Relaxed structures from a DFT study of Ni on Hf's site in free-standing monolayer 1T-HfS2

They can include metastable forms and reference structures, such as a clean host or a free molecule. Learned potentials proposed many of the starting structures, and made any amorphous part.

A slab (Hf35NiS72, charge -1, net moment 1 μB), relaxed in HSE06:
108
Lattice="21.8967 0 0 -10.9484 18.9631 0 0 0 19" pbc="T T F"
S 1.838 1.049 7.917
S 5.518 1.047 7.975
S 9.143 1.035 8.048
S -0.035 4.206 8.014
S 3.676 4.237 7.973
S 7.331 4.22 8.008
S 10.974 4.206 8.045
S 5.477 7.383 8.045
S 9.14 7.383 8.043
S -7.312 16.813 8.015
S 12.797 1.031 8.082
S 16.485 1.001 8.138
S 14.622 4.193 8.069
S 18.271 4.169 8.074
S -1.82 7.361 8.07
S 1.82 7.372 8.055
S 12.792 7.373 8.054
S 16.443 7.361 8.068
S -3.641 10.529 8.077
S 0.001 10.529 8.084
S 3.648 10.54 8.085
S 10.953 10.55 8.067
S 14.607 10.543 8.067
S 7.301 10.55 8.078
S -5.474 13.69 8.07
S -1.821 13.684 8.086
S 1.83 13.689 8.108
S 5.473 13.709 8.126
S 12.756 13.722 8.073
S 9.119 13.759 8.135
S -3.644 16.837 8.058
S 0.013 16.837 8.088
S 3.67 16.833 8.129
S 20.186 0.916 8.196
S 7.305 16.849 8.19
S 10.896 17.01 8.197
Hf 3.583 0.03 9.326
Hf 1.827 3.068 9.323
Hf 5.474 3.149 9.403
Hf -1.762 3.054 9.502
Hf 9.131 3.15 9.459
Hf 12.793 3.149 9.494
Hf 16.461 3.126 9.506
Hf -3.622 6.274 9.5
Hf 0.012 6.27 9.495
Hf 3.641 6.289 9.47
Hf 7.303 6.315 9.456
Hf 10.96 6.316 9.474
Hf 14.619 6.307 9.488
Hf -5.469 9.473 9.5
Hf -1.823 9.456 9.513
Hf 1.825 9.459 9.509
Hf 5.479 9.473 9.5
Hf 9.133 9.487 9.491
Hf 12.782 9.49 9.486
Hf -3.66 12.639 9.514
Hf -0.001 12.63 9.528
Hf 3.656 12.631 9.546
Hf -7.316 12.672 9.5
Hf 7.317 12.656 9.531
Hf 10.948 12.676 9.503
Hf -5.503 15.82 9.498
Hf -1.834 15.797 9.512
Hf 1.828 15.797 9.548
Hf -9.176 15.894 9.501
Ni -10.944 18.956 9.502
Hf -3.67 18.955 9.472
Hf 0.006 18.955 9.504
Hf 3.682 18.955 9.534
Hf 5.485 15.798 9.602
Hf 9.131 15.875 9.675
Hf 7.377 18.916 9.678
S 0.063 1.94 10.806
S 3.653 2.098 10.813
S -9.23 18.032 10.806
S 7.288 2.114 10.877
S 10.946 2.111 10.918
S 14.604 2.111 10.948
S -1.797 5.226 10.927
S 1.839 5.187 10.864
S 5.484 5.238 10.875
S 9.128 5.26 10.895
S 12.779 5.265 10.918
S 16.433 5.258 10.931
S -3.648 8.404 10.933
S 0.006 8.396 10.933
S 3.657 8.396 10.922
S 7.31 8.407 10.915
S 10.958 8.419 10.916
S 14.6 8.419 10.924
S -5.485 11.585 10.933
S -1.833 11.572 10.947
S 9.139 11.575 10.944
S 12.779 11.586 10.93
S -7.313 14.777 10.928
S -3.665 14.752 10.935
S -5.527 17.945 10.867
S -1.839 17.915 10.925
S 18.272 2.134 10.988
S 1.819 11.562 10.958
S 5.481 11.562 10.956
S -0.016 14.739 10.96
S 3.628 14.725 10.996
S 7.284 14.708 11.028
S 10.993 14.739 10.986
S 1.816 17.911 10.959
S 5.442 17.899 11.03
S 9.123 17.897 11.083

A slab (Hf35NiS72, charge -2, net moment 2 μB), relaxed in HSE06:
108
Lattice="21.8967 0 0 -10.9484 18.9631 0 0 0 19" pbc="T T F"
S 7.297 4.213 8.042
S 10.947 4.21 8.041
S 14.596 4.215 8.038
S 9.12 7.377 8.041
S 12.776 7.378 8.041
S 10.949 10.537 8.041
S 1.81 1.036 8.069
S 5.47 1.039 8.064
S 9.122 1.041 8.063
S 12.771 1.042 8.059
S 16.422 1.042 8.05
S 20.087 1.045 8.051
S 0.006 4.223 8.062
S 3.636 4.215 8.059
S 18.257 4.22 8.051
S -1.812 7.379 8.081
S 1.815 7.378 8.083
S 5.462 7.379 8.061
S 16.432 7.382 8.059
S -3.639 10.542 8.083
S 0 10.538 8.095
S 3.64 10.54 8.082
S 7.289 10.543 8.06
S 14.608 10.543 8.063
S -5.466 13.706 8.088
S -1.823 13.695 8.097
S 1.822 13.694 8.094
S 5.465 13.702 8.082
S 9.116 13.706 8.057
S 12.784 13.706 8.063
S -3.654 16.844 8.089
S -0.001 16.844 8.083
S 3.652 16.843 8.081
S 7.293 16.847 8.06
S -7.292 16.852 8.073
S 10.957 16.877 8.067
Ni 0.001 -0.001 9.498
Hf 7.256 0.001 9.504
Hf 10.948 0 9.5
Hf 14.641 -0.001 9.495
Hf 18.366 0.003 9.486
Hf 1.763 3.054 9.5
Hf 5.436 3.139 9.462
Hf 16.456 3.141 9.453
Hf 20.129 3.056 9.487
Hf 9.111 3.153 9.474
Hf 12.784 3.151 9.472
Hf -3.627 6.284 9.496
Hf 0 6.277 9.535
Hf 3.627 6.283 9.5
Hf 7.285 6.315 9.472
Hf 10.948 6.321 9.466
Hf 14.611 6.316 9.472
Hf -5.474 9.482 9.499
Hf -1.825 9.467 9.526
Hf 1.826 9.467 9.526
Hf 5.474 9.482 9.499
Hf 9.122 9.496 9.471
Hf 12.773 9.496 9.474
Hf -3.662 12.647 9.528
Hf 0 12.642 9.533
Hf 3.663 12.648 9.526
Hf -7.321 12.678 9.503
Hf 7.321 12.68 9.499
Hf 10.948 12.685 9.46
Hf -5.509 15.823 9.545
Hf -1.836 15.811 9.529
Hf 1.837 15.81 9.525
Hf 5.512 15.824 9.534
Hf -9.18 15.907 9.51
Hf 9.186 15.91 9.497
Hf -7.418 18.96 9.511
S -0.009 2.086 10.929
S 3.655 2.116 10.936
S 7.296 2.121 10.918
S 10.95 2.119 10.917
S 14.603 2.119 10.911
S 18.24 2.11 10.924
S -1.834 5.257 10.934
S 1.832 5.257 10.939
S 5.483 5.261 10.915
S 9.126 5.27 10.904
S 12.772 5.268 10.903
S 16.415 5.257 10.911
S -3.659 8.42 10.936
S 3.66 8.42 10.937
S 7.309 8.423 10.915
S 10.948 8.426 10.904
S 14.588 8.421 10.916
S -5.484 11.581 10.941
S 5.486 11.584 10.937
S 9.134 11.585 10.914
S 12.759 11.584 10.917
S -7.309 14.744 10.947
S 7.313 14.749 10.938
S 10.943 14.74 10.935
S -9.14 17.918 10.945
S -5.475 17.922 10.947
S -1.823 17.921 10.941
S 1.827 17.922 10.936
S 5.479 17.923 10.934
S 9.138 17.927 10.927
S 0 8.426 10.956
S -1.827 11.585 10.958
S 1.829 11.586 10.957
S -3.648 14.748 10.962
S 0.002 14.753 10.958
S 3.652 14.75 10.956

A slab (Hf35NiS72, charge +2), relaxed in rev-vdW-DF2:
108
Lattice="21.7761 0 0 -10.888 18.8586 0 0 0 19" pbc="T T F"
S 1.036 1.147 7.969
S 9.062 1.059 7.974
S 12.715 1.059 7.975
S 20.736 1.147 7.971
S 7.225 4.173 8.022
S 10.889 4.186 8.013
S 14.552 4.172 8.023
S -1.811 7.338 8.045
S 1.811 7.338 8.045
S 5.434 7.324 8.021
S 9.065 7.333 8.026
S 12.712 7.332 8.026
S 16.342 7.323 8.021
S -3.642 10.47 8.011
S 0 10.465 8.004
S 3.642 10.471 8.012
S 7.268 10.491 8.044
S 14.508 10.49 8.042
S -5.481 13.606 8.011
S -1.827 13.605 7.969
S 1.828 13.606 7.97
S 5.481 13.606 8.013
S -3.66 16.762 7.993
S 0 16.771 7.957
S 3.659 16.762 7.995
S 5.321 0.974 8.1
S 16.456 0.973 8.103
S 3.539 4.137 8.076
S 18.238 4.136 8.079
S 0 4.278 8.125
S 10.888 10.501 8.056
S 9.093 13.685 8.097
S 12.683 13.684 8.096
S -7.291 16.834 8.142
S 7.29 16.834 8.145
S 10.888 16.921 8.269
Hf 7.32 0.011 9.409
Hf 14.457 0.011 9.409
Hf -3.62 12.549 9.448
Hf 3.62 12.55 9.449
Hf 0 12.579 9.416
Hf -5.42 15.632 9.434
Hf 5.422 15.633 9.437
Hf -1.808 15.701 9.393
Hf 1.809 15.701 9.396
Hf 0 18.853 9.423
Hf 5.421 3.132 9.471
Hf 16.353 3.133 9.474
Hf 9.069 3.159 9.467
Hf 12.705 3.159 9.469
Hf 3.653 6.317 9.468
Hf 7.257 6.278 9.474
Hf 10.888 6.288 9.457
Hf 14.518 6.279 9.475
Hf 18.123 6.317 9.468
Hf 0 6.366 9.523
Hf -1.818 9.449 9.469
Hf 1.818 9.449 9.469
Hf 5.459 9.439 9.483
Hf 9.079 9.422 9.486
Hf 12.697 9.423 9.484
Hf 16.318 9.439 9.482
Hf 7.284 12.565 9.518
Hf 10.888 12.58 9.529
Hf 14.491 12.565 9.516
Hf 1.763 3.257 9.648
Hf -9.079 15.728 9.614
Hf 9.081 15.728 9.617
Ni 10.888 18.815 9.616
Hf -1.764 3.257 9.65
Hf -7.08 18.711 9.774
Hf 7.081 18.712 9.777
S 0.001 1.931 10.937
S 3.572 2.074 10.929
S 7.253 2.073 10.894
S 10.888 2.074 10.883
S 14.523 2.073 10.896
S 18.205 2.074 10.932
S 5.43 5.221 10.919
S 9.07 5.228 10.915
S 12.706 5.228 10.915
S 16.346 5.221 10.92
S -3.626 8.38 10.923
S 3.626 8.38 10.923
S 7.254 8.368 10.924
S 10.888 8.365 10.928
S 14.522 8.368 10.924
S -5.428 11.526 10.923
S 5.428 11.526 10.925
S -1.81 11.555 10.9
S 1.809 11.554 10.901
S -3.607 14.671 10.886
S -0.001 14.678 10.858
S 3.606 14.671 10.888
S -1.81 17.801 10.868
S 1.81 17.801 10.869
S -9.206 17.933 10.906
S 9.207 17.934 10.908
S -1.801 5.296 11.008
S 1.801 5.296 11.007
S 0 8.455 10.95
S 9.071 11.512 10.958
S 12.707 11.512 10.957
S 10.889 14.649 11.036
S -7.218 14.666 10.974
S 7.219 14.667 10.977
S -5.333 17.736 11.041
S 5.332 17.737 11.043

A slab (Hf63NiS128, charge +2), relaxed in r2SCAN+rVV10:
192
Lattice="29.0665 0 0 -14.5333 25.1724 0 0 0 19" pbc="T T F"
S 1.025 1.136 7.959
S 9.059 1.05 7.984
S 12.708 1.053 7.971
S 16.358 1.053 7.97
S 20.007 1.05 7.983
S 28.042 1.137 7.959
S 7.223 4.173 8.017
S 10.88 4.192 7.996
S 14.533 4.198 7.988
S 18.186 4.192 7.996
S 21.844 4.173 8.016
S 5.43 7.33 8.018
S 9.065 7.334 8.01
S 12.712 7.343 8.003
S 16.355 7.343 8.003
S 20.001 7.334 8.011
S 23.637 7.33 8.018
S -3.632 10.487 8.025
S 0 10.489 8.032
S 3.632 10.487 8.024
S 7.262 10.484 8.018
S 10.897 10.49 8.021
S 14.533 10.494 8.023
S 18.169 10.49 8.021
S 21.805 10.484 8.019
S -5.458 13.632 8.01
S -1.819 13.63 8.002
S 1.819 13.63 8.002
S 5.458 13.632 8.009
S 9.091 13.64 8.028
S 12.72 13.648 8.043
S 16.347 13.648 8.043
S 19.975 13.64 8.028
S -7.285 16.781 8.018
S -3.643 16.775 7.989
S 0 16.775 7.978
S 3.643 16.775 7.988
S 7.285 16.781 8.017
S -9.118 19.92 8.042
S -5.47 19.919 7.992
S -1.822 19.923 7.964
S 1.823 19.923 7.964
S 5.47 19.918 7.992
S 9.118 19.919 8.041
S -7.299 23.068 8.026
S -3.645 23.076 7.973
S 0 23.077 7.96
S 3.645 23.076 7.972
S 7.3 23.068 8.025
S 5.331 0.969 8.109
S 23.736 0.969 8.107
S 3.543 4.144 8.072
S 25.524 4.144 8.071
S 0 4.288 8.122
S -1.809 7.355 8.056
S 1.809 7.355 8.056
S 10.917 16.807 8.062
S 14.533 16.815 8.079
S 18.15 16.807 8.062
S 12.737 19.993 8.118
S 16.33 19.994 8.118
S -10.923 23.133 8.161
S 10.923 23.133 8.16
S 14.533 23.234 8.287
Hf 7.337 0.006 9.425
Hf 14.533 0.001 9.398
Hf 21.73 0.006 9.424
Hf 9.081 3.159 9.446
Hf 12.717 3.151 9.422
Hf 16.349 3.151 9.421
Hf 19.985 3.159 9.445
Hf 10.903 6.296 9.433
Hf 14.533 6.293 9.435
Hf 18.164 6.296 9.434
Hf -3.636 12.599 9.447
Hf 0 12.608 9.448
Hf 3.636 12.599 9.447
Hf -5.448 15.725 9.439
Hf -1.816 15.738 9.423
Hf 1.817 15.738 9.422
Hf 5.448 15.725 9.439
Hf -3.626 18.874 9.412
Hf 0 18.876 9.402
Hf 3.626 18.874 9.412
Hf -5.435 22.01 9.415
Hf -1.812 22.018 9.393
Hf 1.812 22.018 9.392
Hf 5.435 22.01 9.414
Hf -3.608 25.168 9.415
Hf 3.609 25.168 9.416
Hf 5.427 3.136 9.46
Hf 23.639 3.136 9.459
Hf -3.654 6.328 9.461
Hf 3.654 6.328 9.461
Hf 7.267 6.289 9.452
Hf 21.8 6.289 9.452
Hf 0 6.391 9.515
Hf 9.086 9.437 9.452
Hf 12.717 9.438 9.453
Hf 16.349 9.438 9.453
Hf 19.981 9.437 9.453
Hf -5.458 9.458 9.463
Hf -1.823 9.48 9.479
Hf 1.823 9.48 9.479
Hf 5.458 9.458 9.462
Hf 7.274 12.589 9.456
Hf 10.902 12.581 9.468
Hf 14.533 12.579 9.474
Hf 18.164 12.581 9.468
Hf 21.793 12.589 9.457
Hf 9.09 15.725 9.475
Hf 12.721 15.723 9.495
Hf 16.345 15.723 9.494
Hf 19.977 15.725 9.475
Hf -7.251 18.848 9.46
Hf 7.251 18.848 9.46
Hf 10.917 18.863 9.529
Hf 14.533 18.884 9.542
Hf 18.15 18.864 9.529
Hf -9.054 21.94 9.465
Hf 9.054 21.94 9.465
Hf -1.762 3.266 9.622
Hf 1.761 3.266 9.623
Hf -12.72 22.032 9.617
Hf 12.72 22.032 9.616
Ni 14.533 25.133 9.603
Hf -10.717 25.024 9.764
Hf 10.717 25.024 9.763
S 14.534 2.088 10.846
S -3.623 20.979 10.847
S 0 20.981 10.834
S 3.623 20.979 10.846
S -1.814 24.119 10.841
S 1.814 24.118 10.84
S 0 1.944 10.908
S 3.566 2.075 10.899
S 7.256 2.084 10.877
S 10.897 2.087 10.855
S 18.17 2.087 10.854
S 21.811 2.084 10.876
S 25.501 2.074 10.898
S 5.434 5.226 10.892
S 9.075 5.235 10.88
S 12.713 5.234 10.866
S 16.354 5.234 10.866
S 19.992 5.234 10.879
S 23.633 5.225 10.891
S -3.635 8.387 10.906
S 3.636 8.388 10.906
S 7.261 8.377 10.887
S 10.896 8.377 10.883
S 14.533 8.378 10.882
S 18.171 8.377 10.883
S 21.805 8.377 10.888
S 0 8.455 10.942
S -5.448 11.539 10.892
S 5.448 11.539 10.892
S 9.079 11.528 10.894
S 12.715 11.526 10.901
S 16.352 11.526 10.901
S 19.988 11.528 10.895
S -1.82 11.566 10.899
S 1.82 11.566 10.899
S -7.259 14.684 10.893
S -3.63 14.697 10.876
S 0 14.704 10.871
S 3.63 14.697 10.875
S 7.259 14.684 10.892
S 10.895 14.677 10.916
S 14.533 14.675 10.927
S 18.171 14.677 10.915
S -9.069 17.83 10.917
S -5.436 17.834 10.877
S -1.813 17.841 10.851
S 1.813 17.841 10.851
S 5.436 17.834 10.877
S 9.069 17.83 10.917
S -7.24 20.971 10.894
S 7.24 20.971 10.893
S -5.442 24.119 10.864
S 5.443 24.119 10.862
S -12.853 24.26 10.876
S 12.853 24.26 10.875
S -1.803 5.293 10.983
S 1.803 5.293 10.983
S 12.714 17.825 10.958
S 16.353 17.825 10.958
S -10.868 20.981 10.979
S 10.867 20.981 10.979
S 14.533 20.969 11.032
S -8.982 24.058 11.041
S 8.982 24.058 11.04

A slab (Hf35NiS72, charge +1, net moment 1 μB), relaxed in rev-vdW-DF2:
108
Lattice="21.7761 0 0 -10.888 18.8586 0 0 0 19" pbc="T T F"
S 10.637 15.927 7.882
S 5.398 1.028 8.012
S 3.581 4.168 8.04
S 7.254 4.192 8.033
S 1.799 7.329 8.045
S 5.448 7.328 8.021
S 9.583 14.08 7.962
S 1.588 0.987 8.149
S 9.071 1.036 8.053
S 12.733 1.033 8.108
S 16.372 1.029 8.127
S -0.02 4.183 8.089
S 10.9 4.197 8.067
S 14.536 4.183 8.098
S 18.172 4.167 8.115
S -1.816 7.331 8.079
S 12.716 7.34 8.084
S 16.342 7.331 8.102
S 9.082 7.367 8.068
S -3.627 10.474 8.102
S -0.011 10.488 8.067
S 3.628 10.503 8.062
S 10.902 10.535 8.127
S 14.546 10.477 8.13
S -5.434 13.589 8.11
S -1.812 13.625 8.086
S 1.816 13.657 8.085
S -7.323 16.704 8.053
S -3.633 16.753 8.051
S 0.015 16.762 8.099
S 20.119 0.988 8.217
S 7.259 10.599 8.152
S 12.812 13.539 8.159
S 5.527 13.617 8.21
S 3.666 16.761 8.159
S 7.305 16.725 8.259
Hf -7.346 18.85 9.444
Hf 7.22 0.008 9.489
Hf 10.876 0.014 9.531
Hf 1.76 3.1 9.546
Hf 5.412 3.127 9.459
Hf 9.061 3.136 9.483
Hf 12.706 3.143 9.531
Hf 3.599 6.239 9.475
Hf -3.609 6.262 9.537
Hf -0.004 6.277 9.522
Hf 7.262 6.268 9.496
Hf 10.888 6.281 9.52
Hf 14.535 6.268 9.544
Hf 5.41 9.348 9.459
Hf -1.807 9.415 9.533
Hf 1.804 9.417 9.487
Hf 9.082 9.433 9.533
Hf 12.738 9.394 9.536
Hf -0.027 12.57 9.529
Hf 3.545 12.593 9.511
Hf -5.423 15.726 9.489
Hf -1.811 15.729 9.537
Hf 14.534 0.019 9.599
Hf 18.198 0.031 9.573
Hf -1.771 3.116 9.595
Hf 16.359 3.144 9.559
Hf -5.411 9.402 9.565
Hf -7.191 12.536 9.622
Hf -3.616 12.568 9.552
Hf 11.017 12.551 9.648
Hf -9.033 15.654 9.583
Hf 1.808 15.744 9.591
Hf 5.433 15.753 9.644
Ni -0.003 0.279 9.656
Hf 7.046 12.464 9.812
Hf 9.068 15.794 9.877
S -9.305 17.895 10.749
S 3.625 2.059 10.925
S 7.23 2.097 10.922
S 5.432 5.223 10.916
S 9.06 5.235 10.947
S 3.632 8.37 10.931
S 7.241 8.378 10.94
S -5.505 17.823 10.915
S 9.324 18.011 10.922
S 10.866 2.109 10.963
S 14.517 2.116 11.008
S 18.154 2.106 11.034
S 12.693 5.243 10.978
S 16.342 5.242 11
S -1.797 5.259 11.005
S 1.828 5.251 10.966
S -3.6 8.366 11
S 0.022 8.385 10.967
S 10.882 8.388 10.977
S 14.521 8.369 11.004
S -5.375 11.497 11.041
S -1.788 11.519 10.993
S 1.814 11.511 10.968
S 9.096 11.583 10.97
S 3.601 14.646 11.03
S -7.249 14.692 11.012
S -3.646 14.688 10.975
S -0.019 14.666 10.992
S -1.85 17.83 10.957
S 1.8 17.831 11.014
S 0.02 2.183 11.092
S 5.33 11.443 11.086
S 12.763 11.488 11.059
S 7.268 14.632 11.118
S 10.957 14.64 11.114
S 5.473 17.842 11.064

A slab (Hf63NiS128, charge +1, net moment 1 μB), relaxed in r2SCAN+rVV10:
192
Lattice="29.0665 0 0 -14.5333 25.1724 0 0 0 19" pbc="T T F"
S 14.275 22.221 7.89
S 5.383 1.024 8.015
S 9.06 1.032 8.03
S 7.241 4.18 8.013
S 10.899 4.188 8.031
S 5.431 7.332 8.015
S 9.082 7.338 8.016
S 12.727 7.344 8.048
S 3.621 10.485 8.022
S 7.269 10.488 8.009
S 10.914 10.502 8.039
S 1.806 13.64 8.035
S 5.45 13.642 8.016
S 9.102 13.643 8.021
S 3.629 16.806 8.045
S 13.23 20.393 7.969
S -7.285 23.055 8.049
S 12.718 1.043 8.06
S 16.369 1.047 8.102
S -0.029 4.188 8.134
S 3.566 4.166 8.059
S 14.546 4.192 8.073
S 18.186 4.189 8.114
S 21.822 4.182 8.144
S -1.823 7.331 8.106
S 1.788 7.33 8.06
S 16.364 7.344 8.09
S 19.995 7.337 8.117
S 23.622 7.331 8.123
S -3.637 10.483 8.097
S -0.014 10.484 8.061
S 14.548 10.505 8.079
S 18.178 10.493 8.11
S 21.805 10.484 8.117
S -5.451 13.633 8.109
S -1.825 13.635 8.073
S 16.368 13.647 8.111
S 19.994 13.635 8.132
S 12.735 13.676 8.082
S -7.262 16.772 8.132
S -3.639 16.78 8.091
S -0.007 16.792 8.061
S 7.276 16.817 8.063
S 14.557 16.839 8.147
S -9.074 19.889 8.131
S -5.453 19.917 8.094
S -1.818 19.933 8.075
S 1.821 19.948 8.077
S 5.457 19.971 8.094
S -10.967 23.012 8.069
S -3.641 23.066 8.063
S 0.007 23.08 8.083
S 3.659 23.085 8.125
S 1.577 0.991 8.188
S 20.023 1.039 8.153
S 23.662 1.036 8.173
S 25.459 4.169 8.163
S 18.199 16.776 8.159
S 10.907 16.906 8.156
S 16.462 19.84 8.178
S 9.161 19.933 8.22
S 7.309 23.08 8.187
S 27.399 1.001 8.262
S 10.943 23.047 8.287
Hf 5.408 3.134 9.448
Hf 9.06 3.141 9.448
Hf 7.252 6.28 9.444
Hf 5.437 9.418 9.445
Hf 7.247 12.555 9.449
Hf -10.991 25.166 9.45
Hf 7.225 0.007 9.466
Hf 10.882 0.006 9.484
Hf 14.524 0.009 9.519
Hf 12.705 3.147 9.487
Hf 16.348 3.151 9.533
Hf -0.001 6.294 9.547
Hf 3.614 6.272 9.467
Hf 10.89 6.286 9.464
Hf 14.53 6.289 9.505
Hf 18.17 6.291 9.545
Hf -5.438 9.43 9.549
Hf -1.813 9.436 9.527
Hf 1.814 9.433 9.482
Hf 9.079 9.428 9.453
Hf 12.716 9.43 9.485
Hf 16.353 9.432 9.529
Hf -3.624 12.579 9.53
Hf 0 12.58 9.491
Hf 3.625 12.578 9.452
Hf 10.911 12.574 9.492
Hf 14.539 12.581 9.528
Hf -1.81 15.729 9.51
Hf 1.811 15.727 9.476
Hf 5.434 15.726 9.455
Hf 9.053 15.664 9.456
Hf 12.731 15.742 9.535
Hf -3.625 18.879 9.523
Hf -0.009 18.884 9.505
Hf 3.6 18.884 9.511
Hf 7.182 18.904 9.512
Hf -9.061 22.035 9.494
Hf -5.444 22.032 9.512
Hf -1.818 22.035 9.511
Hf 1.811 22.041 9.535
Hf 18.165 0.017 9.563
Hf 21.821 0.024 9.625
Hf 25.487 0.04 9.607
Hf -1.773 3.138 9.646
Hf 1.763 3.125 9.58
Hf 19.993 3.154 9.571
Hf 23.644 3.16 9.597
Hf -3.618 6.285 9.56
Hf 21.81 6.291 9.563
Hf 19.994 9.429 9.552
Hf -7.248 12.571 9.557
Hf 18.186 12.566 9.56
Hf -9.045 15.708 9.587
Hf -5.43 15.723 9.552
Hf 16.389 15.698 9.558
Hf -10.819 18.842 9.631
Hf -7.234 18.873 9.562
Hf -12.669 21.954 9.585
Hf 5.44 22.056 9.597
Ni -0.011 0.26 9.675
Hf 14.672 18.859 9.655
Hf 9.072 22.068 9.656
Hf 10.69 18.778 9.798
Hf 12.704 22.1 9.875
S -12.947 24.186 10.742
S 3.635 2.057 10.922
S 7.238 2.094 10.887
S 10.871 2.104 10.908
S 14.511 2.105 10.948
S 5.445 5.229 10.888
S 9.064 5.238 10.887
S 12.694 5.246 10.92
S 3.646 8.39 10.901
S 7.261 8.384 10.881
S 10.885 8.388 10.902
S 14.515 8.391 10.942
S 1.835 11.542 10.912
S 5.454 11.536 10.885
S 9.072 11.536 10.892
S 12.704 11.537 10.936
S 0.019 14.683 10.93
S 3.642 14.679 10.899
S 7.261 14.675 10.897
S 10.883 14.688 10.925
S 1.819 17.822 10.936
S 5.438 17.811 10.937
S -9.142 24.134 10.899
S -5.485 24.141 10.914
S -1.839 24.134 10.938
S 12.962 24.3 10.933
S 18.156 2.107 10.992
S 21.806 2.113 11.032
S 16.334 5.249 10.964
S -1.803 5.281 11.023
S 1.836 5.266 10.967
S 19.98 5.251 10.998
S 23.626 5.257 11.014
S -3.619 8.4 10.984
S 0.02 8.412 10.956
S 18.158 8.392 10.978
S 21.806 8.393 10.994
S -5.43 11.534 10.985
S -1.795 11.544 10.954
S 16.338 11.536 10.973
S 19.99 11.53 10.996
S -7.234 14.667 11.007
S -3.605 14.681 10.97
S 14.523 14.692 10.976
S 18.173 14.67 11.011
S -9.015 17.806 11.044
S -5.416 17.831 10.986
S -1.801 17.831 10.951
S 12.735 17.896 10.954
S 7.242 20.948 11.024
S -10.886 21 11.009
S -7.274 21.001 10.96
S -3.638 20.988 10.95
S -0.008 20.978 10.951
S 3.617 20.964 10.976
S 1.802 24.129 10.973
S 5.446 24.132 11.026
S 25.441 2.106 11.061
S 0.023 2.164 11.093
S 8.976 17.754 11.066
S 16.408 17.797 11.06
S 10.912 20.933 11.11
S 14.601 20.949 11.106
S 9.115 24.144 11.078

A slab (Hf35NiS72), relaxed in rev-vdW-DF2:
108
Lattice="21.7761 0 0 -10.888 18.8586 0 0 0 19" pbc="T T F"
S 5.41 1.036 8.046
S 9.062 1.035 8.049
S 12.713 1.035 8.048
S 16.366 1.035 8.043
S 3.601 4.167 8.047
S 7.25 4.186 8.037
S 10.887 4.185 8.032
S 14.525 4.187 8.034
S 18.176 4.168 8.044
S 5.427 7.33 8.049
S 9.069 7.336 8.032
S 12.707 7.336 8.032
S 16.349 7.331 8.048
S 7.253 10.492 8.047
S 10.888 10.486 8.034
S 14.523 10.492 8.047
S 9.081 13.659 8.043
S 12.696 13.658 8.042
S 1.654 0.955 8.141
S 20.121 0.956 8.14
S 0.001 4.19 8.059
S -1.806 7.328 8.069
S 1.807 7.327 8.07
S -3.622 10.481 8.067
S 0 10.477 8.073
S 3.623 10.48 8.066
S -5.444 13.63 8.068
S -1.815 13.621 8.073
S 1.815 13.62 8.072
S 5.445 13.629 8.066
S -7.258 16.764 8.058
S -3.637 16.76 8.069
S 0 16.756 8.067
S 3.637 16.76 8.067
S 7.26 16.763 8.057
S 10.888 16.951 8.142
Ni -0.001 0 9.504
Hf 3.586 0.001 9.503
Hf 7.243 0 9.504
Hf 10.889 0 9.501
Hf 14.535 0.001 9.501
Hf 18.192 0.001 9.502
Hf -1.793 3.102 9.505
Hf 1.79 3.105 9.505
Hf 5.426 3.133 9.487
Hf 9.068 3.142 9.482
Hf 12.707 3.142 9.48
Hf 16.347 3.135 9.481
Hf -3.62 6.271 9.502
Hf 0 6.268 9.523
Hf 3.621 6.272 9.505
Hf 7.255 6.282 9.481
Hf 10.888 6.286 9.475
Hf 14.521 6.283 9.48
Hf -5.443 9.429 9.5
Hf -1.813 9.424 9.521
Hf 1.813 9.424 9.521
Hf 5.444 9.429 9.5
Hf 9.075 9.434 9.479
Hf 12.702 9.435 9.48
Hf -7.266 12.586 9.5
Hf -3.633 12.577 9.52
Hf 0 12.573 9.524
Hf 3.633 12.576 9.519
Hf 7.268 12.587 9.498
Hf 10.887 12.591 9.482
Hf -5.461 15.727 9.521
Hf -1.82 15.717 9.521
Hf 1.819 15.717 9.52
Hf 5.458 15.725 9.518
Hf 9.093 15.756 9.506
Hf 12.68 15.751 9.504
S 0 1.91 10.868
S 7.252 2.099 10.937
S 10.889 2.103 10.934
S 14.525 2.1 10.934
S 18.146 2.095 10.948
S 5.444 5.231 10.937
S 9.074 5.239 10.928
S 12.703 5.239 10.927
S 16.332 5.23 10.934
S 7.266 8.378 10.934
S 10.888 8.382 10.927
S 14.511 8.378 10.933
S 9.08 11.53 10.933
S 12.696 11.529 10.933
S 10.888 14.666 10.948
S -9.234 17.904 10.865
S 9.233 17.904 10.867
S 3.63 2.095 10.95
S -1.809 5.203 10.962
S 1.808 5.202 10.964
S -3.635 8.368 10.954
S 0 8.374 10.968
S 3.635 8.368 10.954
S -5.459 11.528 10.953
S -1.819 11.523 10.968
S 1.819 11.523 10.968
S 5.46 11.528 10.952
S -7.286 14.69 10.961
S -3.636 14.672 10.967
S 0.001 14.672 10.968
S 3.637 14.672 10.965
S 7.285 14.69 10.959
S -5.478 17.823 10.962
S -1.824 17.823 10.955
S 1.825 17.823 10.953
S 5.477 17.823 10.958
